Relaxed structures: Ti4RuAg

Films of Ti4RuAg with (110) faces were cut to different thicknesses. Each has the bulk's composition, and bare surfaces. The in-plane lattice was held at the bulk's, and all atoms relaxed.

Ti4RuAg (P4/mmm), relaxed in PBEsol:
{"group": "P4/mmm", "cell": {"a": 3.004, "c": 10.495}, "sites": [["Ag", "1d", 0.5, 0.5, 0.5], ["Ru", "1a", 0, 0, 0], ["Ti", "2g", 0, 0, 0.3169], ["Ti", "2h", 0.5, 0.5, 0.146]]}

Ti4RuAg (P4/mmm), relaxed in r2SCAN+D3(BJ)-ATM:
{"group": "P4/mmm", "cell": {"a": 3.019, "c": 10.557}, "sites": [["Ag", "1d", 0.5, 0.5, 0.5], ["Ru", "1a", 0, 0, 0], ["Ti", "2g", 0, 0, 0.3167], ["Ti", "2h", 0.5, 0.5, 0.1455]]}

The (110) surface of Ti4RuAg (P4/mmm), 4.2 Å film, relaxed in r2SCAN:
12
Lattice="10.6079 0 0 0 4.2813 0 0 0 15.124" pbc="T T F"
Ti 1.464 0 6.56
Ag 5.304 0 6.577
Ti 9.144 0 6.56
Ru 0 2.141 6.579
Ti 3.351 2.141 6.667
Ti 7.257 2.141 6.667
Ru 0 0 8.545
Ti 3.351 0 8.457
Ti 7.257 0 8.457
Ag 5.304 2.141 8.547
Ti 1.464 2.141 8.564
Ti 9.144 2.141 8.564

The (110) surface of Ti4RuAg (P4/mmm), 4.2 Å film, relaxed in PBEsol:
12
Lattice="10.4946 0 0 0 4.2479 0 0 0 15.124" pbc="T T F"
Ti 1.46 0 6.553
Ag 5.247 0 6.572
Ti 9.034 0 6.553
Ru 0 2.124 6.593
Ti 3.313 2.124 6.672
Ti 7.181 2.124 6.672
Ru 0 0 8.531
Ti 3.313 0 8.452
Ti 7.181 0 8.452
Ti 1.46 2.124 8.571
Ag 5.247 2.124 8.552
Ti 9.034 2.124 8.571

The (110) surface of Ti4RuAg (P4/mmm), 4.2 Å film, relaxed in r2SCAN+D3(BJ)-ATM:
12
Lattice="10.5559 0 0 0 4.2696 0 0 0 15.124" pbc="T T F"
Ti 1.463 0 6.556
Ag 5.278 0 6.572
Ti 9.093 0 6.556
Ru 0 2.135 6.579
Ti 3.34 2.135 6.663
Ti 7.216 2.135 6.663
Ru 0 0 8.545
Ti 3.34 0 8.46
Ti 7.216 0 8.46
Ti 1.463 2.135 8.568
Ag 5.278 2.135 8.552
Ti 9.093 2.135 8.568

The (110) surface of Ti4RuAg (P4/mmm), 6.4 Å film, relaxed in r2SCAN:
18
Lattice="10.6079 0 0 0 4.2813 0 0 0 17.2479" pbc="T T F"
Ti 1.434 0 6.489
Ti 9.174 0 6.489
Ag 5.304 0 6.617
Ru 0 2.141 6.571
Ti 3.397 2.141 6.664
Ti 7.211 2.141 6.664
Ru 0 0 8.624
Ti 3.274 0 8.624
Ti 7.334 0 8.624
Ti 1.533 2.141 8.624
Ag 5.304 2.141 8.624
Ti 9.075 2.141 8.624
Ag 5.304 0 10.631
Ti 3.397 2.141 10.584
Ti 7.211 2.141 10.584
Ru 0 2.141 10.677
Ti 1.434 0 10.759
Ti 9.174 0 10.759

The (110) surface of Ti4RuAg (P4/mmm), 6.4 Å film, relaxed in PBEsol:
18
Lattice="10.4946 0 0 0 4.2479 0 0 0 17.2479" pbc="T T F"
Ti 1.436 0 6.502
Ti 9.059 0 6.502
Ag 5.247 0 6.633
Ru 0 2.124 6.586
Ti 3.353 2.124 6.656
Ti 7.142 2.124 6.656
Ru 0 0 8.624
Ti 3.257 0 8.624
Ti 7.238 0 8.624
Ti 1.529 2.124 8.624
Ag 5.247 2.124 8.624
Ti 8.966 2.124 8.624
Ag 5.247 0 10.615
Ti 3.353 2.124 10.592
Ti 7.142 2.124 10.592
Ti 1.436 0 10.745
Ti 9.059 0 10.745
Ru 0 2.124 10.662

The (110) surface of Ti4RuAg (P4/mmm), 6.4 Å film, relaxed in r2SCAN+D3(BJ)-ATM:
18
Lattice="10.5559 0 0 0 4.2696 0 0 0 17.2479" pbc="T T F"
Ti 1.433 0 6.49
Ti 9.122 0 6.49
Ag 5.278 0 6.617
Ru 0 2.135 6.572
Ti 3.383 2.135 6.657
Ti 7.173 2.135 6.657
Ru 0 0 8.624
Ti 3.266 0 8.624
Ti 7.29 0 8.624
Ti 1.532 2.135 8.624
Ag 5.278 2.135 8.624
Ti 9.024 2.135 8.624
Ag 5.278 0 10.631
Ti 3.383 2.135 10.591
Ti 7.173 2.135 10.591
Ru 0 2.135 10.676
Ti 1.433 0 10.758
Ti 9.122 0 10.758

The (110) surface of Ti4RuAg (P4/mmm), 8.5 Å film, relaxed in r2SCAN:
24
Lattice="10.6079 0 0 0 4.2813 0 0 0 19.3719" pbc="T T F"
Ti 1.435 0 6.523
Ti 9.173 0 6.523
Ag 5.304 0 6.609
Ru 0 2.141 6.552
Ti 3.402 2.141 6.623
Ti 7.206 2.141 6.623
Ru 0 0 8.6
Ti 3.319 0 8.582
Ti 7.288 0 8.582
Ti 1.561 2.141 8.599
Ti 9.047 2.141 8.599
Ag 5.304 2.141 8.664
Ag 5.304 0 10.708
Ti 1.561 0 10.773
Ti 9.047 0 10.773
Ru 0 2.141 10.772
Ti 3.319 2.141 10.79
Ti 7.288 2.141 10.79
Ti 3.402 0 12.749
Ti 7.206 0 12.749
Ru 0 0 12.819
Ti 1.435 2.141 12.849
Ag 5.304 2.141 12.763
Ti 9.173 2.141 12.849

The (110) surface of Ti4RuAg (P4/mmm), 8.5 Å film, relaxed in PBEsol:
24
Lattice="10.4946 0 0 0 4.2479 0 0 0 19.3719" pbc="T T F"
Ti 1.432 0 6.534
Ti 9.063 0 6.534
Ag 5.247 0 6.63
Ru 0 2.124 6.576
Ti 3.363 2.124 6.636
Ti 7.132 2.124 6.636
Ru 0 0 8.611
Ti 3.29 0 8.585
Ti 7.205 0 8.585
Ti 1.55 2.124 8.608
Ti 8.944 2.124 8.608
Ag 5.247 2.124 8.675
Ag 5.247 0 10.697
Ti 1.55 0 10.764
Ti 8.944 0 10.764
Ru 0 2.124 10.761
Ti 3.29 2.124 10.787
Ti 7.205 2.124 10.787
Ti 3.363 0 12.735
Ti 7.132 0 12.735
Ag 5.247 2.124 12.742
Ru 0 0 12.796
Ti 1.432 2.124 12.838
Ti 9.063 2.124 12.838

The (110) surface of Ti4RuAg (P4/mmm), 8.5 Å film, relaxed in r2SCAN+D3(BJ)-ATM:
24
Lattice="10.5559 0 0 0 4.2696 0 0 0 19.3719" pbc="T T F"
Ti 1.435 0 6.525
Ti 9.121 0 6.525
Ag 5.278 0 6.608
Ru 0 2.135 6.555
Ti 3.39 2.135 6.624
Ti 7.166 2.135 6.624
Ru 0 0 8.603
Ti 3.309 0 8.585
Ti 7.247 0 8.585
Ti 1.557 2.135 8.603
Ti 8.999 2.135 8.603
Ag 5.278 2.135 8.67
Ag 5.278 0 10.702
Ti 1.557 0 10.769
Ti 8.999 0 10.769
Ru 0 2.135 10.769
Ti 3.309 2.135 10.787
Ti 7.247 2.135 10.787
Ti 3.39 0 12.748
Ti 7.166 0 12.748
Ru 0 0 12.817
Ti 1.435 2.135 12.847
Ag 5.278 2.135 12.764
Ti 9.121 2.135 12.847
